Relaxed structures: amorphous Sn41In28Hf24Zn7 oxide

A learned potential made each cell by melting and quenching, and DFT then relaxed it at 0 K.

A cell of the glass, with its volume free (Hf9In10O65Sn15Zn2), relaxed in r2SCAN+rVV10:
101
Lattice="10.8596 0 0 0 10.8596 0 0 0 10.8596" pbc="T T T"
O 10.647 0.486 0.116
O 2.256 1.378 0.103
O 3.403 3.647 0.079
O 8.538 7.872 0.065
O 2.579 7.419 0.271
Hf 3.687 5.676 0.404
Sn 1.522 10.415 0.544
O 5.64 1.732 0.567
In 9.275 4.294 0.655
O 8.391 10.395 0.736
Sn 1.588 3.184 0.917
O 3.288 9.714 1.024
O 5.857 9.89 1.105
Zn 6.215 3.432 1.243
Sn 0.756 6.928 1.185
O 10.833 8.938 1.154
O 1.845 5.177 1.339
Sn 9.242 1.137 1.604
O 5.041 4.87 1.672
O 10.052 5.863 1.813
In 7.574 8.776 1.773
O 10.772 2.54 2.078
O 7.797 4.123 2.124
O 7.15 6.824 2.283
O 4.217 7.506 2.272
Hf 5.76 0.565 2.553
O 7.639 1.593 2.723
O 2.516 2.472 2.657
O 1.558 10.559 2.655
O 1.438 7.883 2.899
Hf 3.241 9.045 3.04
Sn 5.438 6.199 3.138
O 10.048 0.278 3.269
O 5.428 2.537 3.442
O 9.011 8.384 3.38
Hf 10.798 9.24 3.367
In 8.786 6.163 3.475
O 6.888 10.013 3.472
O 4.247 10.704 3.536
Hf 0.904 1.5 3.675
Sn 7.511 3.267 3.97
O 3.68 5.283 4.035
Sn 3.692 3.301 4.138
O 9.191 4.375 4.449
O 6.492 5.001 4.43
O 5.829 7.499 4.662
O 1.752 2.997 4.938
O 0.44 6.112 4.936
O 3.037 8.39 5.019
Hf 7.431 8.898 4.99
O 1.507 0.301 5.19
O 10.352 2.258 5.176
O 0.093 8.883 5.356
O 7.486 1.971 5.513
In 2.544 6.359 5.488
O 8.308 7.066 5.516
Sn 0.081 4.253 5.611
O 8.596 10.262 6.03
O 4.11 2.78 6.112
Hf 6.304 6.215 6.245
Sn 1.827 9.44 6.21
Sn 9.184 1.242 6.425
In 10.19 7.208 6.605
In 2.117 1.651 6.748
O 6.36 8.824 6.708
O 6.802 4.319 6.826
O 1.862 4.759 6.753
O 4.372 5.859 6.752
In 6.039 2.411 7.028
O 10.035 5.138 7.205
O 1.5 7.683 7.231
O 3.097 10.633 7.155
O 0.126 1.16 7.595
Zn 7.932 9.5 7.818
In 4.954 9.918 7.778
O 6.483 0.61 7.95
Sn 3.499 4.341 7.852
O 8.77 2.506 8.027
O 7.269 6.555 8.008
In 8.325 4.585 8.173
O 9.503 8.361 8.225
O 2.595 2.583 8.513
O 5.087 3.273 8.783
O 3.773 8.476 8.879
O 8.936 10.817 9.078
Sn 1.972 7.556 9.184
O 3.024 5.699 9.274
Hf 10.132 1.717 9.379
O 6.494 9.056 9.465
O 1.119 9.49 9.615
O 4.586 0.074 9.682
Sn 7.128 7.007 9.889
Sn 3.993 1.964 9.998
In 6.962 0.392 10.118
O 7.9 5.093 10.149
O 0.189 7.043 10.06
Hf 9.9 9.153 10.057
O 0.065 3.398 10.373
Sn 4.649 8.962 10.636
O 5.315 6.978 10.715
O 8.56 2.196 10.815

A cell of the glass, with its volume free (Hf8In10O64Sn15Zn3), relaxed in r2SCAN+rVV10:
100
Lattice="10.8768 0 0 0 10.8768 0 0 0 10.8768" pbc="T T T"
Sn 8.188 7.928 0.224
O 2.297 0.34 0.326
O 0.307 4.882 0.252
O 4.906 0.573 0.467
O 3.066 6.151 0.483
In 0.546 1.308 0.698
O 6.893 3.366 1.304
O 7.151 9.86 1.345
O 1.312 7.603 1.535
O 4.042 8.647 1.593
O 10.279 10.66 1.612
Zn 5.08 2.751 1.729
O 9.557 7.893 1.726
O 7.173 7.12 1.819
Hf 3.464 10.624 1.86
O 9.144 4.962 2.104
O 9.382 2.176 2.152
Sn 0.288 4.734 2.238
In 8.309 0.392 2.297
O 0.968 2.673 2.294
Hf 3.137 6.938 2.391
Sn 0.283 9.048 2.379
O 3.693 1.694 2.695
O 2.215 5.026 2.757
In 5.904 8.513 2.84
Sn 7.981 3.544 2.935
O 1.817 10.253 2.97
Hf 8.669 6.753 3.273
O 4.824 3.877 3.365
O 7.026 1.77 3.472
O 4.862 6.777 3.527
O 4.695 10.131 3.573
Sn 10.687 1.884 3.823
O 10.563 6.031 3.753
Sn 2.882 3.479 3.949
O 7.322 5.239 3.912
O 2.305 7.767 4.094
Zn 4.962 1.219 4.182
O 10.374 8.684 4.171
O 9.216 0.443 4.301
O 7.518 8.145 4.372
Zn 3.055 9.47 4.576
O 9.199 3.112 4.656
O 0.912 3.377 4.715
Sn 5.461 5.237 4.749
O 3.465 4.956 5.242
O 0.767 0.758 5.281
In 0.637 7.216 5.261
O 3.466 2.128 5.393
O 6.115 0.499 5.514
Hf 7.769 1.574 5.536
O 6.455 3.21 5.803
In 10.311 10.118 5.771
Hf 10.368 4.02 6.299
Sn 7.611 8.643 6.314
O 3.182 10.346 6.292
O 8.965 5.416 6.366
O 0.86 5.559 6.415
Sn 2.112 1.409 6.645
O 9.555 8.283 6.619
O 8.213 10.604 6.747
O 5.523 5.669 6.763
O 1.136 8.676 6.823
O 5.706 8.805 6.751
O 9.048 2.155 7.05
In 2.824 5.559 7.088
In 5.122 10.815 7.152
O 1.027 2.902 7.451
Sn 5.677 3.653 7.562
O 7.43 7.303 7.871
O 3.486 7.456 7.867
O 10.623 10.636 7.917
O 3.796 3.984 8.148
Hf 2.601 9.289 8.114
O 5.116 1.723 8.224
Sn 8.648 5.735 8.324
O 2.48 0.545 8.416
O 9.964 4.228 8.371
Hf 5.461 7.496 8.451
Sn 10.444 8.687 8.466
Hf 9.123 0.908 8.587
O 7.238 4.127 8.701
O 1.853 5.361 9.04
O 10.303 6.822 9.036
O 4.607 9.652 8.961
Sn 0.609 3.658 9.403
O 7.398 0.607 9.504
O 5.204 5.875 9.647
O 1.329 8.71 9.562
In 3.658 1.561 9.859
O 10.361 1.927 9.906
O 9.108 9.267 9.869
Sn 3.521 4.733 10.083
O 6.413 8.345 10.14
O 8.159 6.072 10.303
O 2.205 3.009 10.392
Sn 6.152 10.283 10.396
In 1.098 6.78 10.466
O 4.783 3.354 10.748
In 6.677 4.671 10.665

A cell of the glass, with its volume free (Hf9In10O64Sn14Zn3), relaxed in r2SCAN+rVV10:
100
Lattice="10.9125 0 0 0 10.9125 0 0 0 10.9125" pbc="T T T"
Zn 5.847 2.295 0.074
O 1.477 3.835 0.138
O 2.146 0.857 0.241
Sn 3.048 7.836 0.178
O 10.335 9.009 0.211
O 7.096 3.702 0.532
Sn 8.69 10.247 0.48
In 6.311 8.004 0.79
O 1.478 6.663 0.874
In 5.453 5.16 1.092
Hf 0.032 4.809 1.236
O 10.337 2.86 1.287
O 4.388 7.126 1.567
O 2.299 9.18 1.618
Sn 0.424 8.103 1.825
In 8.37 2.617 1.853
O 7.084 6.412 1.856
O 9.992 6.656 1.866
O 7.386 9.427 1.941
Sn 3.054 0.269 1.969
O 9.153 0.589 1.962
O 6.345 1.392 2.067
O 4.57 9.997 2.708
O 3.642 1.992 2.891
O 5.146 4.4 2.939
O 9.244 4.467 2.932
O 1.373 0.619 2.991
O 1.081 4.423 3.058
Sn 8.548 6.346 3.189
O 10.335 9.127 3.206
In 3.478 8.178 3.316
Sn 6.619 10.603 3.365
Sn 10.333 0.189 3.591
Sn 5.551 2.603 3.581
O 1.493 7.429 3.655
In 1.794 2.554 3.881
O 7.639 2.73 3.871
O 10.595 2.048 4.307
Zn 5.509 5.468 4.497
O 8.471 10.861 4.453
O 5.711 0.972 4.681
Sn 9.324 3.497 4.729
Sn 1.129 5.526 4.708
O 7.216 6.379 4.665
O 9.994 6.421 4.692
O 4.288 6.911 4.677
O 6.481 9.453 5.065
O 2.608 4.084 5.156
In 10.908 8.3 5.272
O 0.376 10.438 5.353
O 5.392 3.669 5.502
O 3.449 9.658 5.552
O 10.907 4.189 5.864
O 2.824 1.47 6.01
In 5.106 8.234 6.003
O 8.264 4.239 6.211
O 1.309 6.769 6.219
O 9.035 8.451 6.207
Hf 8.117 10.209 6.347
In 4.848 0.308 6.378
In 8.228 6.511 6.497
Hf 1.94 10.563 6.57
Sn 3.627 3.289 6.698
O 8.097 1.425 6.876
Sn 6.85 3.11 7.053
O 6.459 7.344 7.32
O 0.923 8.888 7.407
O 5.163 2.099 7.537
O 6.422 10.24 7.542
O 3.908 7.71 7.63
O 3.737 4.98 7.772
In 10.56 4.44 7.944
Hf 2.06 7.203 8.035
O 9.437 10.373 8.022
O 6.399 4.795 8.072
O 3.849 10.567 8.146
O 9.044 5.825 8.275
O 1.342 0.295 8.483
Hf 5.206 6.295 8.501
O 2.689 2.749 8.56
O 1.26 5.451 8.718
Hf 8.995 1.377 8.79
O 10.572 2.59 8.815
O 7.869 3.055 8.9
Hf 0.137 9.763 9.21
Sn 3.061 0.985 9.391
Hf 5.924 10.257 9.476
Sn 2.777 4.435 9.716
O 1.76 8.515 9.678
Hf 7.881 4.896 9.769
O 3.469 6.381 9.786
O 7.505 0.674 10.188
O 6.324 6.264 10.245
O 7.436 9.066 10.238
O 10.173 0.445 10.272
O 4.818 0.822 10.394
O 4.748 8.864 10.414
O 4.464 3.867 10.683
O 9.578 4.955 10.689
Zn 0.419 2.089 10.764

A cell of the glass, with its volume free (Hf9In10O65Sn15Zn2), relaxed in r2SCAN+rVV10:
101
Lattice="10.8115 0 0 0 10.8115 0 0 0 10.8115" pbc="T T T"
O 1.665 8.034 0.049
O 3.941 5.98 0.349
Hf 1.671 0.067 0.401
O 3.614 10.031 0.491
Sn 10.737 7.024 0.562
Sn 8.55 4.568 0.68
O 10.44 10.668 0.659
O 2.602 1.754 0.953
Sn 4.582 1.871 1.022
Hf 1.182 3.553 1.011
Hf 3.568 7.971 1.049
O 8.864 6.56 1.274
O 5.763 7.266 1.305
Sn 5.447 5.098 1.459
O 9.871 3.227 1.607
O 0.51 5.44 1.623
In 7.654 8.139 1.799
O 10.615 8.283 2.176
O 2.556 3.983 2.251
O 7.334 4.628 2.328
O 5.087 3.309 2.377
O 8.126 10.09 2.377
O 1.826 10.053 2.48
Sn 10.136 10.235 2.594
O 4.969 0.746 2.674
O 2.533 7.075 2.687
O 4.422 8.861 2.768
O 10.72 1.21 3.148
O 7.43 2.057 3.37
Zn 0.237 5.242 3.504
O 5.212 5.79 3.458
Sn 9.364 2.533 3.55
In 6.793 0.086 3.737
Sn 1.286 8.303 3.667
Sn 3.569 10.49 3.702
In 3.136 5.201 3.823
O 7.672 7.695 3.969
In 7.759 5.627 4.113
Sn 5.836 3.138 4.212
O 9.466 4.376 4.294
In 5.377 7.797 4.277
O 10.358 9.396 4.449
O 0.294 6.867 4.694
O 1.419 4.532 4.851
O 2.495 9.242 4.974
O 5.294 9.923 4.961
O 2.865 1.028 5.061
O 4.145 3.839 5.059
O 7.04 4.152 5.439
O 5.397 1.726 5.5
O 7.759 0.005 5.585
O 9.482 2.086 5.562
Hf 9.484 7.907 5.64
O 3.052 6.595 5.683
O 8.592 6.09 6.162
O 5.675 7.168 6.185
Hf 3.62 2.579 6.543
Hf 1.334 5.751 6.46
Hf 8.829 3.656 6.633
Sn 2.258 10.651 6.601
Sn 6.109 0.271 6.709
In 9.479 0.391 6.881
O 8.745 9.009 7.033
Zn 6.643 5.747 7.106
O 0.467 10 7.115
O 10.791 7.243 7.151
O 1.822 1.736 7.305
Hf 3.977 7.335 7.297
O 2.384 4.155 7.418
O 10.561 4.585 7.357
O 4.189 0.67 7.502
O 3.279 9.167 7.563
O 7.191 1.722 7.693
O 9.802 2.326 8.128
O 4.757 3.335 8.057
O 7.632 4.336 8.151
O 2.272 6.648 8.229
O 6.143 9.746 8.244
In 9.396 6.132 8.441
Sn 0.854 3.062 8.469
O 5.08 6.031 8.488
O 7.524 7.115 8.582
In 1.085 8.513 8.674
Sn 8.061 9.078 8.896
O 9.041 10.747 8.953
Sn 6.375 2.853 9.151
In 3.597 4.78 9.312
Hf 4.26 10.21 9.306
O 2.109 10.431 9.326
O 10.02 7.942 9.646
O 4.446 8.22 9.761
O 1.768 4.157 9.992
Sn 6.075 7.058 10.025
O 5.333 1.024 10.148
O 9.979 5.133 10.166
In 9.42 1.429 10.255
O 0.614 1.948 10.289
O 7.849 2.756 10.608
O 7.198 8.746 10.64
O 4.956 3.541 10.678
O 6.792 5.281 10.654

A cell of the glass, with its volume free (Hf8In10O64Sn15Zn3), relaxed in r2SCAN+rVV10:
100
Lattice="10.8537 0 0 0 10.8537 0 0 0 10.8537" pbc="T T T"
Sn 4.691 7.29 0.179
O 8.341 9.098 0.275
Hf 1.246 2.229 0.639
O 2.899 3.499 0.85
O 5.336 9.075 1.043
Sn 3.887 10.535 1.043
O 5.453 4.054 1.136
Sn 9.752 10.505 1.074
O 5.433 0.985 1.2
O 6.425 6.698 1.198
O 10.828 3.793 1.274
O 8.245 4.647 1.342
Hf 1.601 7.648 1.396
O 3.448 6.401 1.546
O 0.216 9.137 1.631
O 7.757 2.042 1.681
O 2.449 0.821 1.779
O 10.661 1.302 1.812
Sn 7.223 8.654 1.881
Sn 9.385 3.06 2.415
Sn 3.863 4.591 2.408
O 3 9.08 2.356
O 8.547 7.302 2.605
O 8.418 10.19 2.567
Sn 6.024 2.246 2.719
Hf 7.354 5.631 2.915
O 0.965 6.757 3.039
O 4.253 2.843 3.441
O 9.217 4.804 3.516
O 5.124 5.803 3.593
In 10.197 8.055 3.593
O 6.271 8.499 3.641
In 1.939 10.661 3.635
O 6.797 3.795 3.742
O 2.371 4.563 3.715
In 4.265 7.889 3.863
O 9.203 1.991 4.102
O 6.195 0.823 4.155
O 1.414 1.628 4.442
In 8.229 0.152 4.458
O 0.499 9.512 4.524
Sn 1.43 5.813 4.946
O 3.699 9.944 4.888
O 7.534 6.144 4.985
In 2.839 2.969 5.075
O 2.611 7.435 5.101
O 8.832 8.9 5.08
Zn 5.853 4.773 5.181
O 0.21 4.174 5.449
O 10.506 6.783 5.423
Sn 9.312 5.171 5.469
Sn 7.073 8.074 5.583
In 10.628 2.084 5.653
Sn 5.09 0.397 5.862
O 5.139 7.626 5.886
O 9.503 0.376 6.214
O 6.762 10.041 6.17
O 3.667 1.668 6.439
O 2.551 4.667 6.425
O 8.546 3.774 6.523
In 10.593 9.306 6.514
Sn 2.881 8.811 6.591
O 6.485 1.539 6.969
O 1.602 10.407 7.032
O 5.793 4.616 7.063
O 0.94 2.14 7.45
O 7.338 7.371 7.488
O 1.098 8.014 7.489
O 4.174 10.229 7.47
Hf 7.969 0.17 7.616
In 5.315 6.551 7.735
Hf 7.175 3.267 7.846
O 3.504 7.488 8.014
Sn 1.614 3.958 8.125
O 9.163 9.358 8.141
Hf 2.582 0.785 8.298
O 8.63 1.864 8.318
O 0.342 5.525 8.357
O 3.134 2.68 8.886
Hf 1.76 6.911 9.03
Zn 10.384 1.706 9.121
Zn 5.093 9.753 9.068
O 2.833 5.181 9.346
Hf 7.93 8.261 9.275
O 6.897 10.451 9.255
O 8.239 4.11 9.441
O 5.828 7.999 9.497
O 5.955 2.81 9.616
O 0.491 3.335 9.798
O 5.3 5.553 9.82
O 1.204 0.864 9.926
O 3.726 10.811 9.938
O 8.503 6.552 10.087
Sn 4.21 3.77 10.16
In 10.163 5.049 10.312
O 9.147 0.768 10.448
O 2.861 8.042 10.547
In 7.092 1.288 10.63
Sn 7.097 5.131 10.693
O 0.597 6.738 10.769

A cell of the glass, with its volume free (Hf9In10O65Sn15Zn2), relaxed in r2SCAN+rVV10:
101
Lattice="10.9842 0 0 0 10.9842 0 0 0 10.9842" pbc="T T T"
Hf 4.233 1.172 0.141
O 8.478 2.386 0.082
In 4.053 6.074 0.06
Sn 1.87 3.477 0.3
O 9.654 4.854 0.375
O 5.476 7.622 0.533
O 8.445 8.573 0.573
O 5.22 10.251 0.553
O 5.509 4.548 0.69
Hf 7.673 4.239 0.767
O 9.686 10.882 0.773
Hf 9.64 6.888 0.861
Sn 10.133 1.843 1.18
In 0.92 10.306 1.154
Sn 3.889 8.916 1.281
O 2.745 5.204 1.442
O 7.821 6.123 1.433
O 3.22 2.49 1.459
O 0.536 3.362 1.704
O 10.727 8.609 1.81
O 5.228 1.371 2.005
Sn 4.852 3.394 2.235
Hf 8.824 9.745 2.356
O 0.302 0.83 2.549
O 9.192 3.138 2.47
O 10.712 6.186 2.528
In 6.48 7.306 2.513
O 2.689 9.975 2.454
O 6.804 3.602 2.653
O 4.185 7.522 2.73
O 6.771 9.339 2.651
O 8.01 0.583 2.762
Sn 6.129 0.14 3.285
Sn 10.784 4.275 3.284
Hf 2.77 6.057 3.408
O 8.73 7.786 3.387
O 4.197 4.451 3.76
Hf 10.772 7.916 3.822
O 1.816 7.896 3.979
Sn 7.984 2.831 4.138
O 10.21 9.898 4.072
O 6.558 6.285 4.29
O 1.241 5.202 4.382
Sn 2.964 9.502 4.406
O 4.836 10.188 4.507
Sn 0.018 0.798 4.603
O 0.444 2.787 4.637
O 9.284 4.492 4.646
O 6.273 1.621 4.65
O 1.956 0.125 5.005
O 9.035 1.421 5.076
In 8.469 6.326 5.138
O 3.658 6.385 5.158
Sn 5.296 5.209 5.388
O 6.863 3.868 5.637
O 10.363 7.379 5.72
In 0.667 4.135 6.26
O 3.432 8.856 6.302
Sn 5.838 2.271 6.512
O 7.186 9.796 6.455
O 10.841 0.516 6.65
Zn 2.554 0.926 6.678
In 8.812 0.11 6.815
In 5.172 9.926 6.788
O 4.627 3.811 6.868
O 5.377 6.622 6.927
O 4.486 0.894 6.962
O 2.234 5.33 7.117
O 8.088 6.39 7.134
Sn 3.353 6.953 7.119
O 1.701 2.595 7.365
Zn 7.75 8.251 7.436
O 10.578 5.423 7.517
O 7.367 1.616 7.581
Hf 10.727 7.388 7.766
O 9.536 9.019 7.894
O 1.713 7.875 8.068
O 10.097 3.014 8.335
O 1.878 0.108 8.356
In 3.072 3.945 8.383
Sn 0.319 1.443 8.524
In 6.501 5.766 8.515
O 4.502 9.311 8.818
O 9.477 0.558 8.945
O 4.247 5.7 9.046
O 7.003 7.677 9.142
Hf 2.348 9.428 9.341
Hf 10.052 4.694 9.355
Sn 7.658 1.395 9.553
O 7.715 4.545 9.644
O 7.4 10.382 9.625
O 10.1 6.873 9.733
O 1.122 4.551 9.795
O 3.24 2.661 9.97
In 9.435 9.622 9.956
O 5.8 1.741 10.083
Sn 6.077 9.033 10.156
O 0.533 9.457 10.19
O 0.569 1.802 10.629
O 2.881 7.949 10.862
O 2.786 10.701 10.966
